Relaxed structures: amorphous SiO2/HfO2 with an oxide layer of 75% Ga and 25% Ac

Each slab has the added oxide between SiO2 below and HfO2 above. Learned potentials melted, quenched and relaxed it. DFT then relaxed only its middle, for up to 12 steps.

A slab (Ac2Ga6Hf24O108Si24), relaxed in r2SCAN:
164
Lattice="10.5 0 0 0 10.5 0 0 0 29" pbc="T T F"
O 4.413 2.258 5.255
O 3.94 5.146 5.305
O 2.058 3.404 5.444
O 4.41 7.723 5.559
O 5.436 10.142 5.646
O 2.868 0.084 5.715
O 1.858 6.798 5.714
Si 3.628 3.621 5.788
O 9.622 7.086 5.763
O 7.02 7.79 5.92
Si 4.308 0.776 6.003
O 0.536 1.276 5.952
Si 3.434 6.524 6.041
O 0.703 9.109 6.133
Si 5.616 8.594 6.21
O 10.113 3.799 6.284
Si 0.883 2.815 6.373
O 7.891 5.193 6.393
Si 0.564 7.515 6.391
Si 8.194 6.815 6.514
Si 1.424 10.497 6.452
O 8.135 2.381 7.105
Si 8.693 3.921 7.058
O 3.928 3.719 7.377
O 4.317 1.161 7.595
O 3.536 6.479 7.651
O 5.439 8.671 7.827
O 1.507 2.741 7.889
O 0.491 7.145 7.987
O 1.609 0.13 8.074
O 6.822 0.281 8.123
O 8.406 7.182 8.095
Si 4.563 2.6 8.332
Si 7.302 1.797 8.389
O 6.127 2.892 8.43
O 8.848 4.271 8.618
Si 1.221 1.483 8.876
Si 4.279 5.882 8.929
Si 9.74 7.282 9.033
Si 6.03 9.64 8.977
O 10.146 1.508 9.139
O 5.77 5.737 9.131
O 3.935 2.963 9.729
O 0.91 4.473 9.786
O 9.844 8.697 9.837
O 7.796 1.689 9.935
Si 9.781 4.518 9.924
O 4.878 10.355 9.957
O 3.19 5.786 10.099
O 6.889 8.79 10.054
O 9.562 6.117 10.177
O 1.951 1.519 10.332
Si 9.298 1.711 10.503
Si 1.978 5.042 10.866
Si 3.113 2.442 10.995
O 9.502 3.279 10.995
O 9.668 0.412 11.422
Si 9.799 9.259 11.374
Si 4.858 0.198 11.565
O 2.544 3.765 11.716
Si 6.91 8.875 11.684
O 1.262 6.09 11.831
O 4.196 1.637 11.877
O 0.652 8.699 12.088
O 8.449 8.687 12.115
O 6.379 10.393 12.082
O 5.76 7.869 12.335
O 3.937 9.731 12.488
Si 1.316 7.376 12.804
O 2.98 7.507 13.111
Si 4.396 8.329 13.146
O 0.662 7.13 14.22
O 7.978 6.63 14.623
O 4.793 8.305 14.739
O 1.993 2.912 15.083
Ac 6.159 5.256 15.379
O 4.813 2.704 15.465
O 7.7 2.938 15.767
Ga 3.204 1.878 15.922
Ga 5.348 9.632 15.905
O 6.833 0.143 16.042
Ga 1.966 4.435 15.974
Hf 9.369 6.828 15.954
Ac 2.282 7.81 15.956
O 3.724 0.033 16.073
O 3.464 5.536 16.137
O 0.016 1.065 16.213
Ga 6.255 1.907 16.156
O 0.48 5.531 16.252
O 10.486 8.589 16.305
Ga 9.255 2.342 16.543
O 7.764 5.611 16.909
Hf 10.418 10.136 17.602
O 2.642 1.695 17.756
O 9.679 3.642 17.808
O 5.371 9.331 17.825
O 5.201 6.751 17.856
O 8.618 9.178 17.91
O 1.934 9.503 17.947
O 5.595 1.456 17.992
O 2.051 4.148 17.95
O 5.571 4.218 18.046
O 8.751 1.229 18.064
O 9.489 6.738 18.072
O 2.043 6.728 18.188
Hf 3.686 0.04 18.334
Hf 3.809 5.323 18.359
Hf 7.133 10.463 18.437
Hf 0.367 5.273 18.46
Ga 7.154 5.163 18.558
Hf 2.064 2.634 19.521
Hf 5.377 7.844 19.535
Hf 9.257 2.573 19.586
Hf 5.589 2.723 19.6
O 7.476 3.688 19.638
Hf 8.914 7.921 19.575
O 0.068 9.07 19.61
Hf 1.82 8.073 19.667
O 0.402 1.273 19.785
O 3.799 3.759 19.776
O 3.685 9.015 19.753
O 7.077 8.99 19.845
O 7.196 6.455 19.899
O 3.771 1.21 20.018
O 0.395 3.848 19.971
O 7.152 1.196 20.079
O 3.864 6.434 20.07
O 0.326 6.535 20.128
O 2.024 2.357 21.692
O 5.525 2.355 21.69
O 9.026 2.355 21.69
O 2.024 7.608 21.7
O 5.524 7.606 21.694
O 9.029 7.604 21.697
O 2.027 5.082 21.892
O 5.525 5.081 21.891
O 9.028 5.08 21.89
O 2.027 10.33 21.889
O 5.527 10.329 21.887
O 9.031 10.328 21.89
Hf 0.278 0.944 22.176
Hf 3.777 0.944 22.175
Hf 7.279 0.942 22.174
Hf 0.277 6.196 22.184
Hf 3.776 6.196 22.183
Hf 7.278 6.193 22.181
Hf 2.026 3.608 23.278
Hf 5.526 3.606 23.276
Hf 9.027 3.606 23.276
Hf 2.027 8.86 23.282
Hf 5.527 8.859 23.279
Hf 9.029 8.858 23.28
O 0.274 2.312 23.649
O 3.779 2.313 23.646
O 7.277 2.314 23.644
O 7.274 7.565 23.649
O 0.277 4.753 23.706
O 3.775 4.754 23.706
O 7.277 4.754 23.704
O 0.275 7.563 23.658
O 3.782 7.564 23.654
O 0.279 10.005 23.705
O 3.776 10.006 23.702
O 7.279 10.006 23.701

A slab (Ac2Ga6Hf24O108Si24), relaxed in r2SCAN:
164
Lattice="10.5 0 0 0 10.5 0 0 0 29" pbc="T T F"
O 0.461 9.756 5.33
O 0.655 1.933 5.436
O 9.621 7.134 5.525
O 3.019 0.403 5.763
O 9.746 4.379 5.829
Si 1.363 0.512 5.939
Si 9.87 8.713 6.024
O 8.379 9.39 6.013
Si 10.28 2.947 6.42
O 5.738 10.232 6.443
Si 9.252 5.818 6.473
Si 4.124 10.233 6.82
O 7.651 5.815 6.878
O 3.642 8.702 6.881
O 8.962 2.128 6.958
O 4.944 6.432 6.957
Si 7.14 9.61 7.071
O 2.16 6.698 7.42
O 0.056 8.493 7.476
O 1.25 0.537 7.556
Si 3.674 7.267 7.592
O 0.745 3.134 7.736
Si 6.43 6.566 7.671
O 6.796 8.162 7.734
O 10.139 5.967 7.829
Si 0.728 7.141 8.072
O 7.773 0.113 8.184
O 4.055 0.388 8.314
Si 8.644 1.46 8.41
Si 0.999 1.764 8.592
O 10.076 1.202 9.175
O 6.143 5.999 9.193
O 3.961 7.389 9.187
O 8.068 2.586 9.482
O 2.193 1.836 9.622
Si 3.401 0.749 9.725
O 1.01 7.285 9.652
Si 5.123 6.823 10.174
O 2.844 9.895 10.422
O 4.466 1.486 10.613
O 10.366 3.639 10.594
Si 8.861 2.991 10.875
O 5.784 8.079 10.961
Si 0.609 7.258 11.202
O 2.613 4.15 11.302
O 9.639 7.896 11.322
O 4.52 5.93 11.411
Si 1.015 4.15 11.642
O 8.007 4.201 11.632
O 6.625 1.218 11.772
O 9.064 1.669 11.822
O 0.736 5.768 11.844
Si 5.167 1.831 12.006
Si 2.468 9.625 11.965
O 5.069 3.454 12.14
O 1.552 8.269 12.08
Si 3.927 4.594 12.169
O 1.789 0.474 12.545
O 8.027 9.622 12.518
Si 7.928 0.786 12.634
O 7.754 6.819 12.628
Ga 5.215 8.117 12.633
Si 8.746 8.163 12.646
O 0.906 3.058 12.84
Si 8.009 5.204 12.916
O 3.711 9.117 12.871
O 4.493 1.147 13.275
Si 1.214 1.631 13.549
O 9.419 4.872 13.659
O 3.552 4.978 13.716
O 9.58 8.039 14.003
O 7.745 1.291 14.124
O 6.874 4.925 14.052
O 5.157 7.393 14.234
O 10.471 0.972 14.31
O 2.325 2.042 14.701
Ac 2.605 7.701 14.916
Si 10.104 4.965 15.143
Ga 6.424 6.418 15.142
Hf 4.173 0.923 15.205
O 0.593 6.234 15.242
Ga 4.037 4.255 15.352
O 5.03 2.752 15.573
O 0.014 3.502 15.642
O 2.828 9.989 15.555
Ac 7.485 2.893 15.716
O 5.63 10.205 15.693
Ga 10.28 0.159 15.886
O 7.421 7.74 15.913
Hf 9.515 7.728 15.975
O 8.834 5.402 16.121
O 8.746 9.779 16.144
O 5.344 5.336 16.23
O 0.627 9 16.157
Ga 1.58 2.655 16.303
O 2.512 4.289 16.462
Hf 6.924 9.621 16.971
O 0.54 1.335 17.256
O 3.178 1.449 17.299
O 2.83 7.989 17.382
O 7.117 1.06 17.61
Hf 2.171 9.967 17.553
O 10.416 6.657 17.765
Ga 8.884 5.236 18.13
O 7.235 6.197 18.051
O 7.536 3.768 18.212
Hf 5.547 5.089 18.281
Hf 1.764 5.226 18.251
O 3.691 5.818 18.283
O 5.75 8.549 18.368
O 10.337 4.131 18.564
O 8.584 8.732 18.679
O 0.734 9.468 18.832
O 5.123 3.276 18.928
O 3.493 9.812 19.043
O 2.157 3.476 19.101
Hf 3.814 7.844 19.137
Hf 3.641 1.847 19.262
Hf 7.017 2.115 19.276
Hf 0.254 2.286 19.332
Hf 10.428 7.864 19.396
Hf 7.192 7.599 19.452
O 8.934 1.521 19.809
O 1.762 6.672 19.768
O 5.409 1.026 19.925
O 1.807 1.157 19.91
O 8.885 6.367 19.928
O 5.413 6.457 19.903
O 0.124 2.424 21.522
O 3.621 2.425 21.519
O 7.123 2.426 21.519
O 0.127 7.676 21.515
O 3.624 7.675 21.517
O 7.127 7.676 21.516
O 0.121 5.148 21.716
O 3.624 5.148 21.715
O 7.122 5.148 21.714
O 0.123 10.397 21.715
O 3.623 10.398 21.712
O 7.126 10.4 21.713
Hf 1.873 1.012 22.003
Hf 5.375 1.013 22.001
Hf 8.875 1.013 22.005
Hf 1.873 6.262 21.999
Hf 5.373 6.263 22
Hf 8.871 6.262 22.002
Hf 0.122 3.676 23.105
Hf 3.623 3.675 23.104
Hf 7.121 3.676 23.104
Hf 0.124 8.924 23.103
Hf 3.623 8.926 23.101
Hf 7.125 8.927 23.101
O 1.873 2.38 23.476
O 5.373 2.379 23.474
O 8.875 2.381 23.476
O 1.873 4.822 23.527
O 5.373 4.822 23.528
O 8.87 4.822 23.53
O 1.873 7.63 23.471
O 5.376 7.632 23.472
O 8.874 7.631 23.473
O 1.874 10.071 23.529
O 5.373 10.072 23.526
O 8.873 10.073 23.531

A slab (Ac2Ga6Hf24O108Si24), relaxed in r2SCAN:
164
Lattice="10.5 0 0 0 10.5 0 0 0 29" pbc="T T F"
O 3.448 8.718 5.18
O 0.634 7.739 5.335
O 6.03 9.548 5.309
O 8.596 8.468 5.668
O 4.009 0.845 5.776
O 7.993 0.663 5.941
Si 2.166 7.961 5.906
Si 4.506 9.771 5.891
O 9.42 3.087 6.06
O 2.666 6.396 6.132
Si 7.485 9.611 6.082
O 3.148 3.468 6.243
O 9.349 5.873 6.151
Si 9.773 7.464 6.224
O 10.472 0.589 6.326
Si 9.185 1.55 6.619
Si 3.411 1.947 6.839
Si 2.521 4.906 6.84
Si 9.834 4.478 6.865
O 0.948 4.583 7.014
O 1.863 9.152 7.02
Si 1.078 0.036 7.381
O 2.069 1.305 7.497
O 4.611 9.432 7.489
O 7.209 9.273 7.645
O 10.144 7.732 7.801
O 4.399 2.02 8.136
O 8.902 1.745 8.219
O 3.348 5.159 8.197
O 9.188 4.302 8.353
Si 5.838 8.989 8.443
O 0.243 10.16 8.721
O 5.655 7.423 8.832
Si 10.273 8.645 9.133
Si 8.745 3.018 9.243
Si 4.214 1.949 9.768
O 7.303 3.567 9.782
Si 3.199 4.895 9.767
O 5.91 9.892 9.8
O 0.9 7.829 9.994
O 8.868 8.572 9.966
O 3.353 3.31 10.177
O 1.666 5.234 10.235
O 3.631 0.503 10.274
Si 5.322 7.11 10.39
O 4.333 5.818 10.463
O 5.581 2.021 10.649
O 9.534 2.553 10.586
O 9.521 6.168 10.714
Si 0.66 6.413 10.774
O 4.345 8.312 10.919
Si 4.701 9.914 10.916
O 6.858 7.025 11.051
Si 8.467 7.411 11.06
Si 6.514 3.245 11.164
O 5.565 4.235 11.988
Si 9.326 2.745 12.206
O 7.695 3.147 12.343
O 1.137 6.563 12.301
O 8.977 7.988 12.514
O 5.026 10.28 12.456
O 1.127 9.546 12.698
O 10.334 3.815 12.768
O 2.024 1.627 12.987
O 9.329 1.376 13.095
Ga 0.37 7.999 13.114
Ac 2.138 3.931 13.19
Si 1.731 0.214 13.658
O 4.51 8.017 13.682
Hf 6.356 4.749 13.793
O 7.288 6.374 13.903
Si 4.569 9.616 13.903
O 3.097 10.133 14.327
Ga 8.428 7.666 14.391
Si 9.481 0.66 14.534
O 4.575 5.169 14.531
O 8.513 9.842 14.586
O 0.549 0.378 14.835
O 2.068 6.029 14.814
Ga 3.715 6.845 14.753
O 10.223 7.436 14.755
O 5.609 10.073 15.06
O 6.74 3.686 15.418
O 9.54 4.685 15.541
O 2.014 3.454 15.684
O 8.942 1.559 15.832
Ga 7.126 9.686 15.876
Ga 8.417 3.377 15.995
Hf 0.486 5.904 15.977
O 7.872 7.975 16.2
O 3.936 7.296 16.485
O 2.892 1.082 16.733
Si 1.959 2.391 16.857
Ac 4.493 4.623 17.075
O 0.4 7.362 17.459
O 7.706 10.174 17.569
O 0.557 2.122 17.698
O 0.607 4.97 17.825
O 8.474 3.129 17.892
Hf 9.056 8.171 17.873
O 5.515 2.518 17.971
Hf 9.167 1.102 18.088
O 5.801 6.386 18.09
O 10.255 9.896 18.104
O 2.788 3.079 18.22
O 5.023 9.783 18.159
Hf 4.12 1.094 18.326
Hf 4.208 7.759 18.35
O 8.65 6.246 18.387
Ga 9.404 4.588 18.701
O 3.082 6.034 18.794
O 2.447 8.489 19.053
Hf 1.231 6.444 19.213
O 7.819 8.297 19.493
O 2.511 0.9 19.617
O 7.826 1.106 19.608
Hf 1.357 2.644 19.634
Hf 6.667 2.917 19.64
Hf 1.123 9.787 19.612
Hf 6.564 9.884 19.56
Hf 6.934 6.284 19.669
O 10.46 1.197 20.001
O 5.438 4.515 20.046
O 7.963 4.47 19.964
O 5.302 1.087 20.107
O 0.275 4.471 20.09
O 0.064 8.046 20.057
O 5.368 8.056 20.095
O 1.256 2.817 21.718
O 6.505 2.807 21.719
O 1.258 6.305 21.713
O 6.507 6.309 21.716
O 1.258 9.808 21.717
O 6.508 9.803 21.718
O 3.98 2.806 21.912
O 9.228 2.811 21.909
O 3.982 6.306 21.909
O 9.231 6.309 21.906
O 3.982 9.805 21.909
O 9.233 9.811 21.912
Hf 5.097 1.056 22.203
Hf 10.346 1.062 22.202
Hf 5.097 4.558 22.202
Hf 10.349 4.56 22.199
Hf 5.1 8.056 22.202
Hf 10.349 8.057 22.197
Hf 2.512 2.808 23.3
Hf 7.762 2.808 23.302
Hf 2.513 6.306 23.298
Hf 7.765 6.307 23.299
Hf 2.513 9.805 23.3
Hf 7.763 9.806 23.301
O 1.219 1.063 23.671
O 3.659 1.054 23.725
O 6.469 1.057 23.672
O 8.91 1.059 23.727
O 1.22 4.564 23.675
O 3.662 4.556 23.726
O 6.472 4.56 23.672
O 8.913 4.558 23.725
O 1.221 8.057 23.669
O 3.662 8.056 23.726
O 6.472 8.058 23.676
O 8.913 8.056 23.722

A slab (Ac2Ga6Hf24O108Si24), relaxed in r2SCAN:
164
Lattice="10.5 0 0 0 10.5 0 0 0 29" pbc="T T F"
O 6.463 9.793 5.315
O 0.962 0.732 5.368
O 8.982 10.395 5.375
O 3.79 0.089 5.596
O 9.45 2.54 5.616
O 8.366 7.775 5.553
O 7.145 3.904 5.695
O 9.337 5.275 5.925
Si 7.912 9.303 5.894
Si 9.97 1.032 5.976
O 4.889 5.607 5.999
O 4.597 8.189 6.043
Si 2.286 0.317 6.232
O 4.737 3.018 6.239
Si 5.062 9.721 6.153
Si 8.681 3.822 6.263
Si 5.747 4.28 6.43
Si 9.066 6.73 6.607
Si 4.341 6.861 6.904
O 0.046 7.358 6.937
O 1.889 9.407 6.944
O 2.49 1.681 7.106
O 2.732 6.909 7.249
Si 3.699 2.698 7.428
Si 1.471 7.931 7.501
O 7.829 9.237 7.527
O 9.979 0.842 7.592
O 5.452 10.163 7.692
O 8.748 3.639 7.883
O 8.011 6.479 7.867
O 3.157 4.156 7.969
O 6.177 4.528 7.981
O 5.326 6.929 8.213
O 4.516 2.015 8.647
O 0.675 4.201 8.607
Si 6.609 5.971 8.588
Si 6.807 9.943 8.582
O 7.683 0.74 9.018
Si 9.324 0.811 9.091
O 1.554 8.18 9.115
Si 9.723 3.72 9.158
Si 2.165 4.131 9.278
O 2.494 0.215 9.499
Si 3.508 1.474 9.816
O 9.732 2.228 9.804
O 9.918 9.999 9.828
O 6.171 9.312 9.936
O 2.519 2.734 10.102
Si 2.167 9.26 10.131
O 9.271 4.876 10.187
O 6.763 5.899 10.169
O 2.315 5.323 10.358
O 9.529 7.525 10.848
O 3.647 8.838 10.802
O 4.536 0.827 10.919
Si 5.003 9.772 10.95
Si 9.763 9.119 11.27
Si 9.489 5.979 11.356
O 1.104 9.269 11.389
Si 6.617 5.408 11.708
O 8.403 9.888 11.726
Si 1.98 5.479 11.97
O 6.173 3.946 12.091
O 0.356 5.591 12.12
O 8.165 5.73 12.35
O 5.525 6.404 12.393
O 5.532 9.375 12.45
O 2.481 6.991 12.467
O 2.753 4.441 12.857
Hf 4.346 7.77 13.145
Ga 1.445 8.441 13.12
O 10.148 8.674 13.099
Ga 7.254 9.936 13.1
O 2.906 9.11 13.906
O 6.732 0.966 13.989
Ac 4.756 3.997 14.001
O 7.826 8.737 14.35
O 9.394 0.357 14.397
O 8.743 3.289 14.38
Ga 8.327 5.045 14.389
Si 9.358 9.24 14.494
O 4.163 1.543 14.727
O 9.646 6.118 14.875
O 6.624 5.222 15.007
O 4.544 7.329 14.981
Si 5.623 0.993 15.183
Hf 8.469 1.784 15.495
O 10.233 8.702 15.703
Ga 3.091 8.437 15.805
O 1.625 2.612 15.948
O 1.858 7.103 15.86
Ga 2.806 1.285 16.004
O 5.564 10.125 15.989
O 6.339 2.211 16.056
O 2.106 10.088 16.208
Hf 0.067 6.623 16.505
Ac 6.01 6.472 17.028
O 9.045 0.239 17.064
O 9.084 2.726 17.223
Ga 0.66 3.023 17.45
O 4.397 4.442 17.394
Hf 0.406 9.897 17.394
O 0.071 4.811 17.505
O 4.116 8.422 17.457
O 3.955 1.27 17.601
O 8.422 6.501 17.565
Hf 5.627 2.916 18.011
O 10.491 8.067 18.045
Hf 5.564 10.011 18.033
O 0.689 1.258 18.273
O 6.975 4.277 18.398
O 6.883 8.612 18.399
O 6.756 1.16 18.553
Hf 8.911 4.712 18.759
O 2.079 6.379 18.755
Hf 8.819 1.268 18.86
O 2.027 3.183 18.862
O 1.919 9.746 18.955
Hf 3.229 4.801 19.088
Hf 8.744 8.041 19.052
Hf 2.655 1.196 19.211
Hf 3.045 8.037 19.174
O 9.507 9.946 19.526
O 4.48 2.929 19.634
O 9.595 2.986 19.639
O 4.503 6.467 19.578
O 4.382 9.976 19.63
O 9.566 6.343 19.732
O 3.212 1.185 21.25
O 8.465 1.191 21.235
O 8.465 4.687 21.236
O 3.215 8.173 21.249
O 8.467 8.185 21.233
O 3.213 4.675 21.256
O 0.49 1.187 21.445
O 5.736 1.187 21.433
O 0.491 4.685 21.448
O 5.738 4.685 21.439
O 0.493 8.188 21.44
O 5.739 8.183 21.429
Hf 4.618 2.935 21.735
Hf 9.874 2.937 21.727
Hf 4.62 6.433 21.734
Hf 9.876 6.437 21.724
Hf 4.622 9.933 21.727
Hf 9.877 9.937 21.724
Hf 1.958 1.183 22.836
Hf 7.206 1.188 22.818
Hf 1.956 4.682 22.84
Hf 7.209 4.688 22.821
Hf 1.957 8.182 22.834
Hf 7.209 8.187 22.816
O 3.249 2.927 23.214
O 8.496 2.941 23.193
O 3.248 6.432 23.209
O 8.497 6.441 23.188
O 3.249 9.928 23.197
O 6.058 9.937 23.248
O 8.496 9.938 23.185
O 0.806 2.934 23.265
O 6.057 2.937 23.255
O 0.805 6.437 23.261
O 6.058 6.44 23.255
O 0.806 9.935 23.262

A slab (Ac2Ga6Hf24O108Si24), relaxed in r2SCAN:
164
Lattice="10.5 0 0 0 10.5 0 0 0 29" pbc="T T F"
O 3.967 4.629 5.196
O 3.258 1.998 5.432
O 1.226 3.705 5.488
O 4.621 7.228 5.529
Si 2.859 3.557 5.791
O 6.643 5.344 5.859
Si 5.016 5.669 5.943
O 9.304 4.615 6.239
O 6.356 9.007 6.194
O 3.869 9.921 6.248
O 9.648 1.973 6.26
O 8.404 7.239 6.297
O 8.76 9.915 6.421
Si 10.417 3.417 6.47
Si 4.815 8.59 6.463
Si 8.084 5.656 6.624
Si 3.644 0.997 6.678
Si 7.81 8.662 6.826
Si 8.967 0.831 7.209
O 5.014 1.647 7.267
O 2.965 3.715 7.403
O 4.716 5.544 7.521
O 2.458 1.23 7.821
O 7.546 1.38 7.767
O 0.539 3.223 7.989
O 4.599 8.04 7.993
O 2.336 6.853 8.177
O 8.011 5.58 8.253
Si 6.07 1.26 8.414
Si 2.073 2.758 8.355
Si 3.93 6.607 8.419
O 9.85 0.458 8.503
O 7.625 8.585 8.459
O 5.637 10.237 8.783
O 10.43 6.488 8.977
O 0.984 8.976 9.068
Si 1.243 7.393 9.255
Si 9.098 5.66 9.466
Si 6.597 9.179 9.54
Si 0.278 10.271 9.619
O 6.069 2.19 9.762
O 2.321 2.976 9.949
O 4.055 6.354 10.022
O 9.574 4.233 10.067
O 1.439 0.674 10.223
O 6.05 7.923 10.348
O 7.301 10.157 10.615
O 8.207 6.278 10.66
O 1.803 7.324 10.77
O 9.872 9.919 10.907
Si 1.955 1.884 11.116
O 8.365 1.751 11.222
Si 6.718 2.195 11.239
Si 3.195 6.722 11.38
Si 6.935 6.997 11.356
Si 8.566 0.093 11.498
Ga 9.003 3.652 11.636
O 7.114 3.678 11.825
O 3.228 1.419 11.976
O 2.801 5.364 12.114
O 5.893 6.07 12.117
O 0.745 2.254 12.162
O 5.84 1.382 12.33
O 7.68 7.98 12.357
O 3.764 7.811 12.519
O 4.555 3.513 12.821
Si 4.407 1.931 12.958
Ga 5.956 4.606 13.11
O 8.449 10.444 13.06
O 9.78 4.003 13.247
Si 0.377 2.823 13.671
Ga 2.536 5.11 13.838
O 5.432 9.567 13.889
Si 4.337 8.342 13.957
Hf 7.419 9.015 13.951
O 1.685 3.524 14.32
O 4.045 1.59 14.522
O 10.137 1.876 14.743
O 6.925 4.661 14.652
O 1.52 6.357 14.678
O 5.29 7.293 14.794
O 4.051 4.867 14.903
O 8.565 7.688 14.973
O 3.191 8.836 15.024
Ac 9.846 5.645 15.533
Ga 3.773 3.13 15.59
O 7.917 10.21 15.559
Ga 2.036 7.679 15.874
Ga 4.725 6.139 16.074
O 5.586 2.886 16.187
Si 6.671 4.077 16.153
Hf 8.977 1.283 16.325
Ac 5.242 0.081 16.482
O 8.236 3.64 16.532
O 0.398 7.883 16.569
Hf 8.9 8.581 16.725
O 2.844 3.588 17.052
O 6.135 5.401 17.068
O 3.267 6.723 17.062
O 9.788 10.279 17.404
O 7.251 1.285 17.49
O 6.899 8.705 17.466
O 8.862 6.795 17.594
O 10.067 2.131 17.862
O 3.514 1.207 17.973
O 10.492 4.894 18.172
Hf 8.922 3.685 18.503
O 3.454 8.85 18.614
O 6.776 3.573 18.774
Hf 3.243 3.123 18.879
Hf 3.302 6.954 19.103
O 4.277 5.005 19.242
Hf 10.108 0.679 19.33
Hf 9.972 6.462 19.297
O 5.474 10.363 19.307
Hf 6.72 1.534 19.392
Hf 6.849 8.882 19.384
Hf 3.17 0.06 19.53
Hf 6.32 5.356 19.485
O 1.251 10.175 19.603
O 8.202 10.362 19.602
O 8.404 5.177 19.773
O 1.422 7.129 19.776
O 5.319 7.351 19.798
O 1.679 2.386 19.868
O 4.856 2.32 19.952
O 8.639 2.286 19.964
O 8.441 7.728 19.963
O 3.227 0.986 21.544
O 6.724 0.988 21.542
O 10.223 0.986 21.539
O 3.227 6.236 21.542
O 6.72 6.237 21.544
O 10.225 6.235 21.54
O 3.228 3.513 21.735
O 6.721 3.514 21.737
O 10.226 3.511 21.735
O 3.228 8.763 21.736
O 6.723 8.765 21.734
O 10.225 8.763 21.735
Hf 1.477 2.397 22.023
Hf 4.974 2.396 22.027
Hf 8.474 2.397 22.024
Hf 1.475 7.649 22.021
Hf 4.975 7.646 22.025
Hf 8.474 7.649 22.024
Hf 3.227 4.983 23.126
Hf 6.724 4.982 23.128
Hf 10.226 4.983 23.123
Hf 3.228 10.232 23.127
Hf 6.726 10.234 23.126
Hf 10.226 10.236 23.124
O 1.471 1.029 23.497
O 4.979 1.027 23.502
O 8.477 1.027 23.499
O 1.478 3.835 23.55
O 1.472 6.277 23.493
O 4.975 6.276 23.5
O 8.477 6.274 23.494
O 1.478 9.087 23.548
O 8.474 9.085 23.55
O 4.973 3.833 23.558
O 8.474 3.833 23.55
O 4.976 9.084 23.553

A slab (Ac2Ga6Hf24O108Si24), relaxed in r2SCAN:
164
Lattice="10.5 0 0 0 10.5 0 0 0 29" pbc="T T F"
O 2.502 4.258 5.122
O 5.231 5.897 5.344
O 10.445 3.09 5.54
Si 3.899 4.96 5.772
O 7.493 2.953 5.966
O 7.966 6.501 6.001
Si 1.437 3.488 6.135
O 4.702 3.563 6.099
Si 9.06 3.06 6.481
Si 6.396 6.218 6.488
O 0.376 6.528 6.514
O 3.147 6.063 6.744
O 2.119 2.193 6.799
Si 6.14 3.351 6.848
Si 9.309 6.097 6.884
O 9.16 4.525 7.125
O 5.918 7.503 7.344
O 6.425 4.864 7.425
Si 1.668 5.991 7.434
O 9.197 1.808 7.514
O 1.319 4.409 7.495
O 5.834 2.175 7.918
O 5.696 10.062 8.082
O 3.481 0.656 8.164
O 9.209 6.753 8.332
Si 2.323 1.757 8.352
Si 6.169 8.598 8.504
Si 5.029 0.92 8.582
O 7.749 8.847 8.695
O 0.892 1.212 8.873
O 1.892 6.64 8.914
Si 9.854 1.72 8.997
O 2.952 2.914 9.277
Si 9.074 8.063 9.261
O 10.442 8.997 9.26
O 5.207 8.364 9.78
O 8.691 1.029 10.006
O 9.777 3.087 9.962
O 2.622 9.339 10.069
O 4.895 0.51 10.219
Si 2.095 6.364 10.518
Si 1.053 8.992 10.487
Si 4.214 9.484 10.481
Si 3.159 3.574 10.736
O 7.235 3.412 10.836
O 4.678 4.165 10.822
O 8.734 7.713 10.767
O 2.052 4.769 10.855
Si 8.593 2.488 10.974
O 0.965 7.413 11.062
O 3.44 6.868 11.246
O 0.622 9.941 11.716
O 3.036 2.369 11.83
Si 5.975 3.871 11.773
O 4.403 9.13 12.044
Ac 7.854 10.06 12.261
O 8.652 1.945 12.467
Ga 8.819 7.095 12.47
Si 3.662 7.768 12.611
O 5.532 2.614 12.727
O 7.021 7.615 12.661
O 6.33 5.085 12.768
Si 4.017 2.109 13.117
O 9.198 5.539 13.223
Ga 0.777 9.003 13.328
O 2.331 8.131 13.377
O 9.502 8.56 13.353
Si 6.185 6.546 13.543
O 4.622 6.93 13.573
O 4.142 0.63 13.753
O 6.77 0.371 14.186
O 3.405 3.136 14.219
O 0.132 3.753 14.318
Si 10.038 5.224 14.572
Si 5.311 0.355 14.922
O 0.621 6.378 14.899
Ga 1.655 3.155 14.995
O 6.738 6.605 15.022
O 1.358 1.401 15.239
O 0.829 9.41 15.206
Ac 7.659 2.526 15.362
O 5.326 1.791 15.715
Si 0.407 0.352 15.926
O 9.014 5.04 15.88
O 9.299 0.53 15.966
Ga 4.258 3.336 15.995
O 5.204 9.668 15.966
Ga 0.465 7.718 16.069
O 5.812 4.271 16.177
O 2.513 4.104 16.272
Ga 7.971 6.664 16.264
O 9.211 8.012 16.526
O 0.642 0.145 17.553
O 7.262 0.531 17.676
O 1.165 8.077 17.704
Hf 8.837 9.794 17.792
O 3.823 0.456 17.918
O 0.388 3.115 17.938
O 7.641 3.203 17.881
O 0.479 5.632 17.924
O 7.529 5.824 17.859
O 7.216 8.485 17.864
O 4.103 3.111 17.953
O 3.993 5.602 18.04
O 3.947 8.411 18.047
Hf 5.546 9.768 18.018
Hf 5.759 4.548 18.208
Hf 2.218 4.524 18.264
Hf 9.296 4.517 18.298
Hf 2.333 9.668 18.361
O 9.205 0.731 19.304
Hf 7.418 1.842 19.397
Hf 0.498 7.09 19.434
Hf 0.417 1.836 19.459
Hf 3.947 1.807 19.46
Hf 4.029 7.046 19.497
Hf 7.464 7.228 19.473
O 5.694 0.722 19.6
O 9.276 8.554 19.598
O 2.105 0.719 19.706
O 2.208 6.004 19.743
O 5.825 6.005 19.697
O 9.22 5.982 19.715
O 2.236 3.249 19.872
O 9.238 3.247 19.934
O 5.804 3.262 19.869
O 5.731 8.533 19.917
O 2.165 8.527 19.985
O 0.478 2.132 21.566
O 3.975 2.132 21.566
O 7.477 2.135 21.565
O 0.479 7.383 21.568
O 3.977 7.383 21.569
O 7.481 7.384 21.568
O 0.484 4.66 21.763
O 3.982 4.659 21.762
O 7.483 4.661 21.76
O 0.482 9.908 21.762
O 3.981 9.908 21.762
O 7.482 9.909 21.759
Hf 5.732 3.545 22.05
Hf 9.232 3.546 22.05
Hf 2.232 3.544 22.052
Hf 2.231 8.795 22.054
Hf 5.731 8.796 22.051
Hf 9.231 8.796 22.052
Hf 7.483 0.882 23.149
Hf 0.482 0.881 23.15
Hf 3.982 0.881 23.151
Hf 0.484 6.131 23.152
Hf 3.984 6.129 23.152
Hf 7.484 6.13 23.152
O 2.228 2.174 23.525
O 5.729 2.175 23.521
O 9.229 2.175 23.521
O 2.229 7.424 23.527
O 5.73 7.425 23.524
O 9.232 7.425 23.526
O 2.235 4.982 23.577
O 5.735 4.984 23.576
O 9.233 4.984 23.576
O 2.233 10.233 23.576
O 5.734 10.234 23.575
O 9.232 10.234 23.576
